Relaxed point defects in Pr2Ti3O8Cl2 (Pbcn)

Each is one defect in a periodic cell, named by the atoms that it adds and removes. Nearby atoms may have rearranged, and its site needn't be the most stable one. Unless it was free, the lattice is the bulk crystal's, which may come from another functional.

O in place of one Pr atom (Cl16O65Pr15Ti24, charge -1), loosely relaxed in r2SCAN:
120
Lattice="0 0 -10.1011 0 -11.6819 0 -14.8317 0 0" pbc="T T T"
Cl -13.874 -1.469 -10.068
O -11.452 -9.398 -9.985
Cl -8.496 -7.011 -10.03
Pr -9.83 -4.243 -9.989
O -1.151 -6.347 -9.796
O -6.207 -9.57 -9.706
O -1.249 -3.738 -9.696
O -6.254 -0.529 -9.747
Ti -12.527 -6.702 -9.59
Ti -9.817 -0.934 -9.378
O -3.9 -11.307 -9.203
O -11.33 -8.219 -9.202
O -3.54 -5.486 -9.242
Ti -7.404 -10.631 -8.797
O -3.279 -8.184 -8.838
Ti -0.029 -4.774 -8.822
O -10.704 -2.406 -8.844
O -4.124 -2.335 -8.812
O -11.3 -5.613 -8.454
O -10.862 -11.478 -8.337
Ti -2.422 -6.734 -8.234
Ti -4.98 -0.888 -8.185
O -13.631 -3.752 -7.953
O -8.613 -9.571 -7.927
O -13.697 -6.389 -7.932
O -8.491 -0.535 -7.828
Pr -2.357 -10.076 -7.7
Cl -6.314 -7.052 -7.66
Pr -5.032 -4.223 -7.688
Pr -12.492 -1.525 -7.554
Cl -1.114 -1.212 -7.638
Cl -13.609 -10.48 -7.547
Pr -9.779 -7.464 -7.458
Cl -8.532 -4.622 -7.49
O -1.138 -5.315 -7.265
O -6.262 -11.15 -7.217
O -1.217 -7.944 -7.204
O -6.188 -2.106 -7.152
Ti -12.4 -4.957 -6.964
Ti -9.843 -10.798 -6.909
O -3.528 -6.194 -6.717
O -3.884 -0.345 -6.677
O -10.719 -9.321 -6.356
O -11.557 -3.499 -6.372
O -4.143 -9.326 -6.299
Ti 0.001 -6.895 -6.335
O -3.286 -3.495 -6.306
Ti -7.402 -1.05 -6.266
O -11.307 -6.215 -5.927
O -10.965 -0.333 -5.845
Ti -5.001 -10.765 -5.661
Ti -2.424 -4.944 -5.694
O -13.631 -7.945 -5.432
O -13.695 -5.317 -5.401
O -8.624 -2.096 -5.369
O -8.565 -11.146 -5.31
Cl -1.114 -10.477 -5.153
Pr -5.03 -7.445 -5.164
Pr -2.399 -1.599 -5.159
Cl -6.305 -4.631 -5.135
Pr -12.519 -10.092 -4.957
Cl -8.523 -7.048 -4.971
Pr -9.841 -4.185 -4.954
Cl -13.721 -1.242 -4.993
O -1.143 -6.362 -4.749
O -1.212 -3.728 -4.694
O -6.287 -0.499 -4.689
O -6.23 -9.555 -4.637
Ti -12.419 -6.748 -4.42
Ti -9.867 -0.882 -4.383
O -3.895 -11.303 -4.155
O -3.533 -5.475 -4.193
O -11.549 -8.175 -3.782
O -3.281 -8.184 -3.786
Ti -14.825 -4.779 -3.817
O -10.745 -2.318 -3.786
O -4.157 -2.328 -3.783
Ti -7.452 -10.595 -3.734
O -11.312 -5.451 -3.43
O -10.959 -11.296 -3.326
Ti -2.422 -6.737 -3.178
Ti -5.009 -0.876 -3.145
O -13.704 -6.339 -2.875
O -13.641 -3.696 -2.932
O -8.685 -9.566 -2.829
O -8.591 -0.498 -2.758
Pr -2.332 -10.078 -2.623
Cl -6.312 -7.043 -2.611
Pr -5.028 -4.21 -2.642
Cl -1.135 -1.218 -2.638
Cl -13.743 -10.432 -2.481
Pr -9.805 -7.399 -2.427
Cl -8.538 -4.623 -2.45
Pr -12.511 -1.486 -2.357
O -6.284 -11.147 -2.177
O -1.231 -7.943 -2.167
O -1.146 -5.3 -2.223
O -6.209 -2.104 -2.133
Ti -12.412 -4.874 -1.944
Ti -9.853 -10.918 -1.815
O -3.534 -6.193 -1.667
O -3.897 -0.36 -1.633
O -4.13 -9.332 -1.256
Ti -0.018 -6.874 -1.3
O -11.546 -3.461 -1.303
O -3.275 -3.486 -1.262
Ti -7.395 -1.075 -1.175
O -10.567 -9.264 -1.042
O -11.329 -6.158 -0.926
O -10.824 -0.506 -0.873
Ti -2.426 -4.942 -0.652
Ti -4.99 -10.774 -0.631
O -13.67 -7.866 -0.385
O -13.677 -5.286 -0.329
O -8.538 -2.172 -0.301
O -8.532 -11.201 -0.245
Cl -1.147 -10.537 -0.095
Pr -5.033 -7.45 -0.115
Cl -6.289 -4.624 -0.096
Pr -2.353 -1.592 -0.102

O in place of one Pr atom (Cl16O65Pr15Ti24, charge -3), loosely relaxed in r2SCAN:
120
Lattice="0 0 -10.1011 0 -11.6819 0 -14.8317 0 0" pbc="T T T"
Cl -13.868 -1.452 -10.077
Cl -8.504 -7.035 -10.033
Pr -9.829 -4.238 -10.013
O -1.168 -6.338 -9.805
O -6.236 -0.521 -9.793
O -6.184 -9.567 -9.742
O -1.253 -3.729 -9.717
Ti -12.411 -6.859 -9.484
Ti -9.839 -0.9 -9.469
O -3.548 -5.467 -9.264
O -3.879 -11.308 -9.248
O -3.271 -8.163 -8.872
Ti -14.804 -4.773 -8.893
O -10.679 -2.38 -8.872
O -4.102 -2.33 -8.854
Ti -7.398 -10.634 -8.838
O -11.471 -8.112 -8.788
O -11.332 -5.425 -8.488
O -10.855 -11.426 -8.391
Cl -13.902 -10.005 -8.2
Ti -2.414 -6.705 -8.241
Ti -4.977 -0.884 -8.235
O -13.658 -3.717 -7.952
O -8.568 -9.574 -7.941
O -13.715 -6.353 -7.926
O -8.468 -0.533 -7.87
Pr -2.36 -10.045 -7.743
Cl -6.3 -7.049 -7.695
Pr -5.006 -4.208 -7.712
Cl -1.059 -1.124 -7.686
Pr -9.784 -7.475 -7.466
Cl -8.521 -4.623 -7.506
Pr -12.438 -1.518 -7.532
O -6.224 -11.148 -7.264
O -1.157 -5.304 -7.282
O -1.25 -7.912 -7.205
O -6.167 -2.105 -7.207
O -13.322 -10.981 -6.983
Ti -12.395 -4.918 -7.013
Ti -9.826 -10.822 -6.942
O -3.544 -6.17 -6.739
O -3.853 -0.346 -6.732
Ti -14.817 -6.874 -6.352
O -11.556 -3.474 -6.359
O -10.646 -9.359 -6.304
O -4.119 -9.324 -6.335
O -3.258 -3.472 -6.345
Ti -7.402 -1.059 -6.307
O -11.312 -6.18 -5.952
O -10.88 -0.392 -5.886
Ti -4.98 -10.775 -5.709
Ti -2.4 -4.93 -5.721
O -13.637 -7.952 -5.482
O -8.503 -11.177 -5.354
O -13.712 -5.314 -5.398
O -8.58 -2.129 -5.411
Cl -1.066 -10.466 -5.244
Pr -5.012 -7.447 -5.187
Cl -6.286 -4.624 -5.171
Pr -2.375 -1.588 -5.195
Cl -8.517 -7.027 -4.952
Pr -9.847 -4.215 -4.955
Cl -13.688 -1.35 -4.963
Pr -12.458 -10.121 -4.941
O -1.152 -6.351 -4.76
O -6.182 -9.571 -4.69
O -1.208 -3.719 -4.714
O -6.225 -0.526 -4.744
Ti -12.421 -6.72 -4.452
Ti -9.807 -0.891 -4.366
O -3.853 -11.318 -4.208
O -3.528 -5.46 -4.217
Ti -7.413 -10.629 -3.778
O -11.564 -8.16 -3.846
O -3.273 -8.169 -3.826
Ti -14.815 -4.772 -3.815
O -10.676 -2.341 -3.776
O -4.123 -2.341 -3.817
O -10.925 -11.321 -3.387
O -11.332 -5.462 -3.427
Ti -2.408 -6.718 -3.196
Ti -4.983 -0.891 -3.183
O -8.589 -9.572 -2.908
O -13.717 -6.346 -2.884
O -13.64 -3.715 -2.92
O -8.496 -0.536 -2.844
Pr -2.341 -10.059 -2.711
Pr -5.009 -4.215 -2.667
Cl -1.148 -1.228 -2.671
Cl -6.287 -7.04 -2.639
Cl -13.795 -10.469 -2.493
Cl -8.524 -4.616 -2.458
Pr -9.854 -7.478 -2.416
Pr -12.445 -1.509 -2.374
O -6.239 -11.147 -2.22
O -1.239 -7.922 -2.187
O -1.169 -5.277 -2.247
O -6.173 -2.104 -2.166
Ti -12.43 -4.93 -1.891
Ti -9.881 -10.754 -1.813
O -3.538 -6.179 -1.688
O -3.874 -0.359 -1.676
O -10.639 -9.307 -1.291
O -4.126 -9.331 -1.303
Ti 0 -6.864 -1.288
O -11.554 -3.495 -1.297
O -3.275 -3.472 -1.285
Ti -7.415 -1.062 -1.26
O -11.334 -6.204 -0.903
O -10.793 -0.544 -0.93
Ti -4.982 -10.78 -0.669
Ti -2.419 -4.926 -0.666
O -13.711 -7.865 -0.369
O -13.739 -5.244 -0.366
O -8.518 -11.167 -0.296
O -8.518 -2.154 -0.342
Cl -1.229 -10.51 -0.217
Pr -5.011 -7.451 -0.146
Cl -6.29 -4.624 -0.114
Pr -2.34 -1.59 -0.141

O in place of one Pr atom (Cl16O65Pr15Ti24, charge +2, atomic moments summing to 0.9 μB), loosely relaxed in r2SCAN:
120
Lattice="0 0 -10.1011 0 -11.6819 0 -14.8317 0 0" pbc="T T T"
O -11.345 -9.35 -10.036
Cl -8.516 -7.037 -10.048
Pr -9.849 -4.274 -9.985
Cl -13.891 -1.598 -10.05
O -1.144 -6.352 -9.796
O -6.313 -0.537 -9.754
O -6.241 -9.577 -9.715
O -1.275 -3.747 -9.654
Ti -12.581 -6.635 -9.621
Ti -9.786 -0.986 -9.461
O -3.944 -11.314 -9.217
O -11.297 -8.263 -9.24
O -3.548 -5.495 -9.248
Ti -7.455 -10.605 -8.822
O -3.324 -8.176 -8.844
Ti -0.083 -4.809 -8.802
O -10.716 -2.372 -8.82
O -4.136 -2.328 -8.808
O -11.285 -5.679 -8.441
O -11.128 -11.243 -8.282
Ti -2.445 -6.744 -8.235
Ti -5.013 -0.898 -8.207
Cl -12.699 -10.688 -8.141
O -8.648 -9.536 -7.911
O -13.691 -6.448 -7.925
O -13.643 -3.847 -7.902
O -8.7 -0.46 -7.847
Pr -2.472 -10.06 -7.707
Cl -6.35 -7.051 -7.664
Pr -5.037 -4.24 -7.697
Cl -1.034 -1.07 -7.637
Cl -8.544 -4.606 -7.493
Pr -12.545 -1.817 -7.483
Pr -9.721 -7.402 -7.436
O -1.142 -5.352 -7.254
O -6.352 -11.17 -7.227
O -1.216 -7.977 -7.232
O -6.267 -2.108 -7.192
Ti -12.406 -5.093 -6.933
Ti -9.768 -10.698 -6.75
O -3.54 -6.201 -6.722
O -3.938 -0.347 -6.691
O -11.555 -3.607 -6.358
O -10.729 -9.263 -6.302
O -4.221 -9.329 -6.306
Ti -0.024 -6.942 -6.315
O -3.272 -3.499 -6.325
Ti -7.412 -1.042 -6.286
O -11.294 -6.288 -5.9
O -10.966 -0.305 -5.865
Ti -5.042 -10.778 -5.666
Ti -2.431 -4.953 -5.695
O -13.616 -8.011 -5.449
O -13.693 -5.387 -5.387
O -8.668 -2.066 -5.391
O -8.594 -11.086 -5.283
Cl -1.043 -10.426 -5.216
Pr -5.054 -7.427 -5.16
Pr -2.389 -1.611 -5.187
Cl -6.316 -4.595 -5.139
Cl -8.468 -7.041 -4.983
Cl -13.718 -1.183 -4.999
Pr -12.503 -10.098 -4.86
Pr -9.817 -4.201 -4.946
O -1.149 -6.386 -4.749
O -1.201 -3.742 -4.707
O -6.336 -0.5 -4.703
O -6.253 -9.552 -4.608
Ti -12.437 -6.793 -4.393
Ti -9.912 -0.925 -4.415
O -3.913 -11.305 -4.178
O -3.537 -5.481 -4.198
O -3.295 -8.192 -3.794
Ti -0.007 -4.8 -3.812
O -10.795 -2.332 -3.812
O -4.157 -2.326 -3.792
Ti -7.442 -10.577 -3.713
O -11.552 -8.204 -3.712
O -11.301 -5.476 -3.44
O -10.982 -11.307 -3.319
Ti -2.44 -6.748 -3.186
Ti -4.988 -0.882 -3.159
O -13.698 -6.359 -2.866
O -13.636 -3.714 -2.947
O -8.72 -9.583 -2.792
O -8.625 -0.53 -2.763
Cl -1.144 -1.207 -2.651
Pr -2.333 -10.081 -2.642
Cl -6.351 -7.035 -2.611
Pr -5.023 -4.228 -2.642
Pr -9.748 -7.318 -2.472
Cl -13.743 -10.446 -2.413
Cl -8.547 -4.585 -2.436
Pr -12.56 -1.516 -2.346
O -6.331 -11.171 -2.166
O -1.235 -7.963 -2.173
O -1.136 -5.319 -2.22
O -6.227 -2.112 -2.133
Ti -12.398 -4.877 -1.972
Ti -9.819 -10.992 -1.888
O -3.545 -6.192 -1.674
O -3.918 -0.364 -1.644
O -4.143 -9.338 -1.265
Ti -0.038 -6.898 -1.314
O -11.541 -3.469 -1.304
O -3.267 -3.488 -1.267
Ti -7.353 -1.062 -1.201
O -10.612 -9.202 -1.052
O -11.329 -6.162 -0.925
O -10.875 -0.458 -0.834
Ti -2.437 -4.95 -0.657
Ti -4.997 -10.763 -0.637
O -13.647 -7.869 -0.385
O -8.585 -11.156 -0.259
O -13.672 -5.284 -0.318
O -8.621 -2.125 -0.299
Cl -1.143 -10.52 -0.062
Pr -5.061 -7.432 -0.129
Cl -6.318 -4.608 -0.09
Pr -2.342 -1.602 -0.106

O in place of one Pr atom (Cl16O65Pr15Ti24, charge -2, atomic moments summing to 0.9 μB), loosely relaxed in r2SCAN:
120
Lattice="0 0 -10.1011 0 -11.6819 0 -14.8317 0 0" pbc="T T T"
Cl -13.834 -1.42 -10.064
Cl -8.53 -7.049 -10.023
Pr -9.812 -4.244 -10.014
O -1.165 -6.338 -9.806
O -6.244 -0.523 -9.786
O -6.192 -9.57 -9.738
O -1.245 -3.724 -9.711
Ti -12.431 -6.802 -9.515
Ti -9.83 -0.912 -9.481
O -3.541 -5.468 -9.257
O -3.884 -11.316 -9.246
O -3.294 -8.159 -8.857
Ti -14.815 -4.774 -8.877
O -10.664 -2.399 -8.869
Ti -7.402 -10.637 -8.832
O -11.551 -8.134 -8.768
O -4.104 -2.334 -8.841
Cl -13.361 -9.818 -8.506
O -11.327 -5.453 -8.486
O -10.859 -11.449 -8.391
Ti -2.417 -6.709 -8.242
Ti -4.99 -0.891 -8.231
O -8.588 -9.581 -7.937
O -13.717 -6.347 -7.928
O -13.649 -3.723 -7.95
O -8.477 -0.537 -7.866
Pr -2.452 -10.049 -7.722
Cl -6.302 -7.047 -7.688
Pr -5.014 -4.217 -7.704
Cl -1.045 -1.08 -7.669
Pr -9.802 -7.488 -7.456
Cl -8.532 -4.638 -7.499
Pr -12.401 -1.575 -7.543
O -6.239 -11.151 -7.256
O -13.31 -10.807 -7.26
O -1.153 -5.315 -7.279
O -1.213 -7.947 -7.244
O -6.175 -2.11 -7.202
Ti -12.402 -4.942 -6.997
Ti -9.827 -10.836 -6.939
O -3.533 -6.186 -6.73
O -3.868 -0.34 -6.723
Ti -14.829 -6.887 -6.356
O -11.557 -3.492 -6.355
O -10.691 -9.374 -6.331
O -4.158 -9.318 -6.318
O -3.26 -3.48 -6.339
Ti -7.41 -1.064 -6.304
O -11.314 -6.196 -5.947
O -10.913 -0.384 -5.889
Ti -5.006 -10.783 -5.687
Ti -2.406 -4.938 -5.714
O -13.627 -7.968 -5.503
O -8.523 -11.179 -5.352
O -13.707 -5.327 -5.394
O -8.598 -2.126 -5.41
Cl -1.062 -10.428 -5.248
Pr -5.035 -7.444 -5.172
Cl -6.296 -4.626 -5.16
Pr -2.378 -1.593 -5.197
Cl -8.527 -7.049 -4.964
Pr -9.841 -4.217 -4.951
Cl -13.707 -1.243 -5.01
Pr -12.466 -10.112 -4.937
O -1.15 -6.363 -4.761
O -6.2 -9.574 -4.672
O -1.203 -3.724 -4.712
O -6.235 -0.526 -4.737
Ti -12.426 -6.732 -4.445
Ti -9.823 -0.889 -4.365
O -3.854 -11.315 -4.201
O -3.527 -5.465 -4.209
Ti -7.426 -10.635 -3.767
O -11.575 -8.184 -3.842
O -3.276 -8.177 -3.81
Ti -14.822 -4.78 -3.816
O -10.699 -2.337 -3.784
O -4.121 -2.337 -3.809
O -10.943 -11.315 -3.385
O -11.332 -5.476 -3.427
Ti -2.417 -6.724 -3.19
Ti -4.979 -0.888 -3.174
O -8.605 -9.578 -2.899
O -13.715 -6.356 -2.879
O -13.634 -3.715 -2.933
O -8.511 -0.541 -2.844
Pr -2.333 -10.062 -2.667
Pr -5.015 -4.214 -2.661
Cl -1.127 -1.215 -2.667
Cl -6.305 -7.044 -2.629
Cl -13.787 -10.448 -2.488
Cl -8.528 -4.63 -2.461
Pr -9.849 -7.492 -2.42
Pr -12.454 -1.513 -2.372
O -6.246 -11.15 -2.212
O -1.235 -7.929 -2.174
O -1.16 -5.286 -2.24
O -6.173 -2.104 -2.161
Ti -12.429 -4.92 -1.905
Ti -9.89 -10.756 -1.806
O -3.538 -6.179 -1.681
O -3.867 -0.357 -1.669
O -10.649 -9.311 -1.275
O -4.117 -9.333 -1.281
Ti -0.006 -6.87 -1.286
O -11.55 -3.498 -1.298
O -3.271 -3.471 -1.278
Ti -7.415 -1.063 -1.263
O -11.335 -6.21 -0.903
O -10.801 -0.553 -0.929
Ti -4.987 -10.78 -0.665
Ti -2.418 -4.928 -0.663
O -13.72 -5.261 -0.354
O -8.527 -11.175 -0.291
O -13.711 -7.876 -0.345
O -8.519 -2.16 -0.346
Cl -1.153 -10.48 -0.1
Pr -5.027 -7.45 -0.141
Cl -6.301 -4.631 -0.109
Pr -2.34 -1.586 -0.123

O in place of one Ti atom (Cl16O65Pr16Ti23, charge -2), loosely relaxed in r2SCAN:
120
Lattice="0 0 -10.1011 0 -11.6819 0 -14.8317 0 0" pbc="T T T"
Pr -12.417 -10.039 -10.003
Cl -8.496 -7.042 -10.034
Pr -9.856 -4.244 -10.044
Cl -13.729 -1.141 -10.034
O -1.211 -6.491 -9.855
O -6.279 -0.521 -9.782
O -6.21 -9.564 -9.718
O -1.009 -3.598 -9.641
Ti -12.487 -6.678 -9.494
Ti -9.832 -0.903 -9.471
O -3.903 -11.312 -9.22
O -3.432 -5.409 -9.162
O -11.528 -8.141 -8.931
O -14.788 -4.31 -8.884
O -10.717 -2.334 -8.866
Ti -7.416 -10.626 -8.84
O -3.3 -8.143 -8.751
O -4.119 -2.334 -8.816
O -10.929 -11.313 -8.459
O -11.412 -5.398 -8.524
Ti -2.346 -6.676 -8.186
Ti -5 -0.902 -8.209
O -8.623 -9.565 -7.963
O -13.865 -3.59 -7.975
O -8.553 -0.522 -7.898
O -13.619 -6.492 -7.829
Pr -2.414 -10.037 -7.675
Cl -6.332 -7.039 -7.649
Pr -4.972 -4.242 -7.637
Cl -1.109 -1.118 -7.646
Cl -13.699 -10.457 -7.497
Pr -9.859 -7.425 -7.521
Cl -8.577 -4.626 -7.511
Pr -12.489 -1.566 -7.516
O -6.287 -11.159 -7.254
O -1.163 -8.037 -7.246
O -6.217 -2.115 -7.203
O -1.227 -5.507 -7.023
Ti -12.578 -4.958 -7.006
Ti -9.832 -10.778 -6.947
O -3.605 -6.198 -6.673
O -3.913 -0.375 -6.691
O -10.701 -9.328 -6.355
Ti -14.823 -6.908 -6.411
O -11.729 -3.472 -6.393
O -4.153 -9.336 -6.278
O -3.252 -3.513 -6.277
Ti -7.424 -1.063 -6.313
O -11.361 -6.15 -6.011
O -10.944 -0.358 -5.939
Ti -5.005 -10.789 -5.683
Ti -2.421 -5.018 -5.632
O -8.645 -2.116 -5.452
O -8.558 -11.164 -5.374
O -13.63 -7.992 -5.404
O -13.74 -5.341 -5.404
Pr -2.365 -1.662 -5.165
Cl -1.114 -10.474 -5.134
Pr -5.026 -7.425 -5.134
Cl -6.287 -4.598 -5.089
Cl -8.532 -7.033 -4.993
Pr -9.94 -4.241 -5.018
Cl -13.736 -1.199 -4.972
Pr -12.448 -10.065 -4.947
O -6.224 -9.576 -4.669
O -6.282 -0.537 -4.729
O -1.168 -6.402 -4.629
O -1.227 -3.754 -4.613
Ti -12.45 -6.785 -4.458
Ti -9.845 -0.897 -4.427
O -3.904 -11.32 -4.171
O -3.563 -5.532 -4.12
Ti -7.415 -10.641 -3.79
O -11.517 -8.21 -3.843
Ti -14.83 -4.846 -3.789
O -10.732 -2.344 -3.842
O -3.317 -8.206 -3.738
O -4.098 -2.342 -3.737
O -11.265 -5.537 -3.463
O -10.926 -11.322 -3.409
Ti -4.985 -0.895 -3.152
Ti -2.383 -6.78 -3.126
O -13.662 -6.406 -2.958
O -13.601 -3.756 -2.968
O -8.608 -9.578 -2.91
O -8.549 -0.538 -2.85
Pr -2.386 -10.062 -2.634
Cl -6.298 -7.032 -2.586
Pr -4.89 -4.239 -2.562
Cl -1.098 -1.2 -2.604
Cl -8.543 -4.597 -2.492
Cl -13.715 -10.48 -2.443
Pr -9.804 -7.427 -2.449
Pr -12.466 -1.665 -2.415
O -6.273 -11.163 -2.204
O -1.201 -7.993 -2.184
O -1.091 -5.34 -2.175
O -6.186 -2.115 -2.128
Ti -12.403 -5.026 -1.953
Ti -9.827 -10.791 -1.896
O -3.471 -6.149 -1.572
O -3.887 -0.356 -1.639
O -10.679 -9.338 -1.301
O -11.577 -3.518 -1.305
Ti -7.408 -1.063 -1.266
O -4.131 -9.327 -1.224
Ti -0.011 -6.915 -1.171
O -3.104 -3.474 -1.18
O -11.218 -6.199 -0.908
O -10.921 -0.376 -0.887
Ti -5 -10.776 -0.632
O -13.598 -5.523 -0.572
Ti -2.255 -4.961 -0.57
O -8.615 -2.115 -0.376
O -8.546 -11.159 -0.325
O -13.672 -8.043 -0.329
Cl -1.13 -10.459 -0.086
Pr -4.969 -7.422 -0.056
Cl -6.26 -4.624 -0.072
Pr -2.346 -1.568 -0.058

O in place of one Ti atom (Cl16O65Pr16Ti23, charge -4), loosely relaxed in r2SCAN:
120
Lattice="0 0 -10.1011 0 -11.6819 0 -14.8317 0 0" pbc="T T T"
Pr -12.428 -10.026 -9.967
Cl -8.52 -7.07 -10.006
Pr -9.864 -4.269 -10.007
Cl -13.666 -1.114 -9.982
O -1.238 -6.474 -9.898
O -6.287 -0.524 -9.775
O -6.214 -9.565 -9.716
Ti -9.822 -0.9 -9.454
Ti -12.517 -6.664 -9.419
O -1.658 -3.72 -9.256
O -3.928 -11.294 -9.206
O -3.538 -5.519 -9.201
O -11.545 -8.155 -8.896
Ti -7.414 -10.617 -8.825
O -3.258 -8.17 -8.774
O -10.675 -2.342 -8.843
O -4.18 -2.337 -8.831
O -11.364 -5.434 -8.479
O -10.898 -11.297 -8.448
Ti -2.311 -6.661 -8.261
Ti -5.01 -0.9 -8.204
O -8.612 -9.564 -7.932
O -8.544 -0.528 -7.879
O -13.58 -6.51 -7.786
O -13.566 -3.61 -7.807
Pr -2.389 -10.029 -7.682
Cl -6.306 -7.069 -7.655
Pr -4.959 -4.273 -7.671
Cl -1.12 -1.119 -7.659
Cl -13.685 -10.467 -7.466
Pr -9.898 -7.41 -7.477
Cl -8.545 -4.644 -7.504
Pr -12.439 -1.659 -7.424
O -1.133 -8.033 -7.255
O -6.285 -11.156 -7.244
O -6.22 -2.12 -7.179
O -1.192 -5.494 -7.083
Ti -12.599 -4.813 -7.005
Ti -9.828 -10.782 -6.926
O -3.575 -6.208 -6.69
O -3.916 -0.389 -6.684
Ti -14.803 -6.906 -6.402
O -10.706 -9.342 -6.327
O -4.141 -9.35 -6.287
O -11.503 -3.491 -6.274
O -3.244 -3.525 -6.309
Ti -7.419 -1.063 -6.3
O -11.273 -6.225 -5.911
O -10.914 -0.36 -5.903
Ti -4.995 -10.797 -5.674
Ti -2.388 -5.037 -5.677
O -8.544 -11.159 -5.352
O -13.623 -7.987 -5.37
O -13.697 -5.331 -5.367
O -8.618 -2.121 -5.414
Pr -2.378 -1.688 -5.177
Cl -1.112 -10.476 -5.135
Pr -4.996 -7.427 -5.147
Cl -6.309 -4.625 -5.133
Cl -8.494 -7.098 -4.979
Pr -9.858 -4.297 -4.958
Pr -12.447 -10.049 -4.911
Cl -13.711 -1.192 -4.932
O -6.21 -9.578 -4.663
O -1.157 -6.393 -4.673
O -6.279 -0.532 -4.719
O -1.209 -3.749 -4.642
Ti -12.395 -6.759 -4.482
Ti -9.831 -0.916 -4.396
O -3.901 -11.327 -4.168
O -3.562 -5.54 -4.163
Ti -7.411 -10.632 -3.776
O -11.518 -8.216 -3.799
O -3.304 -8.22 -3.761
Ti -14.82 -4.844 -3.79
O -10.681 -2.354 -3.766
O -4.148 -2.358 -3.786
O -10.925 -11.325 -3.384
O -11.259 -5.535 -3.402
Ti -4.995 -0.916 -3.154
Ti -2.395 -6.763 -3.122
O -8.61 -9.577 -2.887
O -13.663 -6.382 -2.903
O -13.615 -3.746 -2.926
O -8.547 -0.532 -2.833
Pr -2.379 -10.054 -2.642
Cl -6.291 -7.077 -2.579
Pr -4.977 -4.297 -2.605
Cl -1.131 -1.164 -2.633
Cl -13.707 -10.488 -2.415
Pr -9.826 -7.426 -2.414
Cl -8.51 -4.626 -2.441
Pr -12.452 -1.686 -2.377
O -6.281 -11.16 -2.199
O -1.191 -7.998 -2.195
O -1.125 -5.364 -2.246
O -6.21 -2.121 -2.137
Ti -9.83 -10.795 -1.882
Ti -12.432 -5.037 -1.895
O -3.495 -6.182 -1.633
O -3.917 -0.369 -1.642
O -10.685 -9.347 -1.273
O -11.579 -3.524 -1.262
O -3.335 -3.501 -1.269
O -4.119 -9.341 -1.228
Ti -0.008 -6.899 -1.189
Ti -7.407 -1.061 -1.25
O -11.239 -6.203 -0.874
O -10.907 -0.385 -0.871
Ti -5 -10.778 -0.624
Ti -2.265 -4.851 -0.612
O -13.62 -5.491 -0.477
O -0.841 -3.507 -0.357
O -8.609 -2.118 -0.37
O -8.545 -11.155 -0.306
O -13.687 -8.029 -0.32
Cl -1.132 -10.481 -0.082
Pr -4.923 -7.403 -0.075
Cl -6.303 -4.632 -0.059
Pr -2.384 -1.662 -0.127
